Relaxed structures from a DFT study of the reaction Cu* + WF6(g) → [1 W in Cu's place, with 4 F adsorbed]* + CuF2(g) at a top Cu atom (originally bonded to 3 O) on bare CuO(111)

They can include metastable forms and reference structures, such as a clean host or a free molecule. Learned potentials proposed many of the starting structures, and made any amorphous part.

A slab (Cu63F4O64W, net moment 0.1 μB), relaxed in r2SCAN+rVV10 with the first 32 atoms held:
132
Lattice="11.4928 0 0 -4.6043 12.0532 0 0 0 27.5" pbc="T T F"
O -0.957 4.084 6
O 1.908 4.104 6.036
O 4.789 4.084 6
O 7.654 4.104 6.036
O -3.258 10.11 6.002
O -0.391 10.13 6.024
O 2.489 10.11 6.002
O 5.355 10.13 6.024
Cu 0.477 5.282 6.406
Cu 3.379 5.284 6.414
Cu 6.224 5.282 6.406
Cu 9.125 5.284 6.414
Cu -1.823 11.306 6.404
Cu 1.077 11.31 6.412
Cu 3.924 11.306 6.404
Cu 6.823 11.31 6.412
Cu 1.653 2.388 6.542
Cu 4.533 2.367 6.522
Cu 7.399 2.388 6.542
Cu 10.28 2.367 6.522
Cu -0.644 8.418 6.542
Cu 2.236 8.392 6.523
Cu 5.103 8.418 6.542
Cu 7.982 8.392 6.523
O 1.373 0.529 6.86
O 4.236 0.52 6.859
O 7.12 0.529 6.86
O 9.982 0.52 6.859
O 1.934 6.548 6.859
O 7.68 6.548 6.859
O -0.93 6.558 6.861
O 4.816 6.558 6.861
O 4.574 2.573 8.443
O 10.323 2.585 8.441
O 2.288 8.608 8.444
O 8.039 8.612 8.439
O 1.676 2.564 8.465
O 7.427 2.556 8.465
O -0.607 8.579 8.468
O 5.141 8.589 8.464
Cu 1.402 0.713 8.821
Cu 4.267 0.725 8.817
Cu 7.146 0.703 8.82
Cu 10.021 0.747 8.813
Cu -0.893 6.746 8.842
Cu 4.85 6.748 8.822
Cu 1.975 6.784 8.828
Cu 7.733 6.784 8.819
Cu 0.266 3.792 8.891
Cu 3.115 3.767 8.863
Cu 6.013 3.785 8.878
Cu 8.86 3.771 8.861
Cu -2.017 9.801 8.918
Cu 0.822 9.78 8.895
Cu 3.727 9.805 8.9
Cu 6.576 9.793 8.872
O 4.554 4.948 9.339
O 7.446 4.977 9.338
O -1.194 4.95 9.364
O 1.702 4.979 9.353
O -3.479 10.965 9.366
O -0.589 10.971 9.405
O 2.266 10.952 9.38
O 5.159 10.992 9.358
O 1.444 1.032 10.736
O 4.297 0.986 10.74
O 7.196 1.022 10.732
O 4.907 7.056 10.747
O 10.048 0.999 10.754
O -0.82 7.045 10.788
O 7.791 7.037 10.767
O 2.005 7.051 10.79
Cu -0.013 2.186 11.205
Cu 2.89 2.204 11.213
Cu 5.725 2.189 11.169
Cu 8.629 2.208 11.211
Cu 6.364 8.227 11.247
Cu -1.157 5.241 11.282
Cu 1.748 5.223 11.284
Cu 4.618 5.246 11.256
Cu 7.478 5.22 11.271
Cu -2.264 8.244 11.272
Cu 3.447 8.219 11.262
Cu 0.59 8.27 11.285
Cu 5.191 11.247 11.297
Cu -3.422 11.283 11.28
Cu 2.311 11.285 11.29
Cu -0.543 11.219 11.363
O 4.318 3.404 11.63
O 7.164 3.38 11.634
O 10.066 3.396 11.649
O 1.424 3.389 11.661
O 4.898 9.411 11.675
O 7.776 9.444 11.69
O -0.836 9.398 11.771
O 2.055 9.449 11.786
O 7.481 5.436 13.226
O 4.683 5.453 13.223
O -3.362 11.51 13.215
O 2.273 11.618 13.24
O -0.407 11.697 13.193
O -1.179 5.396 13.272
O 1.834 5.422 13.26
O 5.212 11.474 13.262
Cu 10.067 3.534 13.597
Cu 1.54 3.57 13.585
Cu 4.422 3.625 13.603
Cu 7.184 3.6 13.59
Cu -3.525 9.635 13.59
Cu 4.91 9.631 13.582
Cu 1.662 9.823 13.616
Cu -0.184 0.677 13.704
Cu 2.695 0.725 13.671
Cu 8.396 0.708 13.715
Cu 5.538 0.809 13.679
Cu 0.314 6.482 13.74
Cu 8.915 6.631 13.747
Cu 3.283 6.667 13.675
Cu 6.096 6.742 13.684
O 9.87 1.828 14.132
O 1.259 1.873 14.118
F 1.732 7.849 14.106
O 4.645 7.905 14.104
O 7.583 7.89 14.091
O 4.171 1.923 14.172
O 6.97 1.89 14.184
O -1.037 7.704 14.578
F -2.165 9.957 15.236
O 0.612 9.98 15.285
W -0.655 8.935 15.825
F 0.351 7.71 16.798
F -1.379 9.36 17.483

A slab (Cu63F4O64W, net moment 1 μB), relaxed in r2SCAN+rVV10 with the first 32 atoms held:
132
Lattice="11.4928 0 0 -4.6043 12.0532 0 0 0 27.5" pbc="T T F"
O -0.957 4.084 6
O 1.908 4.104 6.036
O 4.789 4.084 6
O 7.654 4.104 6.036
O -3.258 10.11 6.002
O -0.391 10.13 6.024
O 2.489 10.11 6.002
O 5.355 10.13 6.024
Cu 0.477 5.282 6.406
Cu 3.379 5.284 6.414
Cu 6.224 5.282 6.406
Cu 9.125 5.284 6.414
Cu -1.823 11.306 6.404
Cu 1.077 11.31 6.412
Cu 3.924 11.306 6.404
Cu 6.823 11.31 6.412
Cu 1.653 2.388 6.542
Cu 4.533 2.367 6.522
Cu 7.399 2.388 6.542
Cu 10.28 2.367 6.522
Cu -0.644 8.418 6.542
Cu 2.236 8.392 6.523
Cu 5.103 8.418 6.542
Cu 7.982 8.392 6.523
O 1.373 0.529 6.86
O 4.236 0.52 6.859
O 7.12 0.529 6.86
O 9.982 0.52 6.859
O 1.934 6.548 6.859
O 7.68 6.548 6.859
O -0.93 6.558 6.861
O 4.816 6.558 6.861
O 4.569 2.586 8.441
O 10.317 2.582 8.442
O 2.303 8.602 8.443
O 8.038 8.607 8.438
O 1.672 2.563 8.465
O 7.419 2.553 8.469
O -0.6 8.572 8.463
O 5.145 8.588 8.465
Cu 1.392 0.711 8.82
Cu 4.264 0.748 8.806
Cu 7.137 0.701 8.827
Cu 10.012 0.745 8.816
Cu -0.89 6.739 8.842
Cu 4.859 6.747 8.828
Cu 1.984 6.779 8.828
Cu 7.735 6.78 8.823
Cu 0.26 3.789 8.893
Cu 3.108 3.772 8.866
Cu 6.009 3.787 8.886
Cu 8.855 3.765 8.867
Cu -2.018 9.794 8.899
Cu 0.836 9.775 8.873
Cu 3.733 9.805 8.908
Cu 6.579 9.789 8.881
O 7.444 4.973 9.348
O -0.581 10.984 9.31
O -1.201 4.943 9.369
O 4.55 4.949 9.352
O 1.695 4.976 9.358
O 2.269 10.949 9.389
O -3.474 10.96 9.368
O 5.164 10.991 9.367
O 1.418 1.039 10.732
O 4.266 0.979 10.748
O 7.165 1.024 10.744
O 10.021 1.004 10.759
O -0.807 7.038 10.776
O 2.029 7.043 10.787
O 7.806 7.042 10.766
O 4.936 7.054 10.753
Cu -0.038 2.189 11.213
Cu 2.86 2.199 11.229
Cu 5.701 2.173 11.21
Cu 8.6 2.202 11.236
Cu -0.58 11.189 11.234
Cu -1.14 5.242 11.288
Cu 1.741 5.227 11.289
Cu 4.629 5.247 11.265
Cu 7.491 5.226 11.28
Cu -2.259 8.249 11.265
Cu 3.47 8.21 11.267
Cu 6.39 8.235 11.272
Cu 0.61 8.266 11.258
Cu 5.184 11.247 11.308
Cu -3.438 11.29 11.285
Cu 2.304 11.28 11.308
O 4.293 3.402 11.648
O 1.401 3.394 11.68
O 7.136 3.387 11.674
O 10.038 3.398 11.663
O -0.82 9.409 11.666
O 4.913 9.408 11.68
O 7.791 9.462 11.733
O 2.077 9.435 11.788
O 4.705 5.416 13.23
O 7.549 5.44 13.228
O -3.38 11.568 13.207
O 2.253 11.581 13.248
F -0.534 11.654 13.154
O -1.108 5.373 13.273
O 1.825 5.451 13.262
O 5.188 11.471 13.267
Cu 10.091 3.523 13.591
Cu 1.483 3.619 13.6
Cu 4.351 3.591 13.577
Cu 7.243 3.623 13.591
Cu 4.928 9.62 13.586
Cu -3.429 9.655 13.638
Cu 1.683 9.779 13.619
Cu -0.235 0.684 13.713
Cu 8.354 0.695 13.722
Cu 2.578 0.801 13.733
Cu -2.502 6.654 13.738
Cu 3.322 6.652 13.675
Cu 6.134 6.717 13.668
Cu 5.539 0.839 13.762
Cu 0.334 6.536 13.761
O 7.6 7.868 14.004
O 9.827 1.832 14.131
F 1.804 7.832 14.121
O 4.691 7.883 14.085
O 1.144 1.942 14.152
O 4.061 1.923 14.181
O 7.006 1.944 14.204
O -0.998 7.775 14.304
O 0.553 9.943 15.144
O -2.345 9.87 15.218
W -0.864 9.057 15.708
F -0.607 7.492 16.751
F -0.907 9.818 17.42
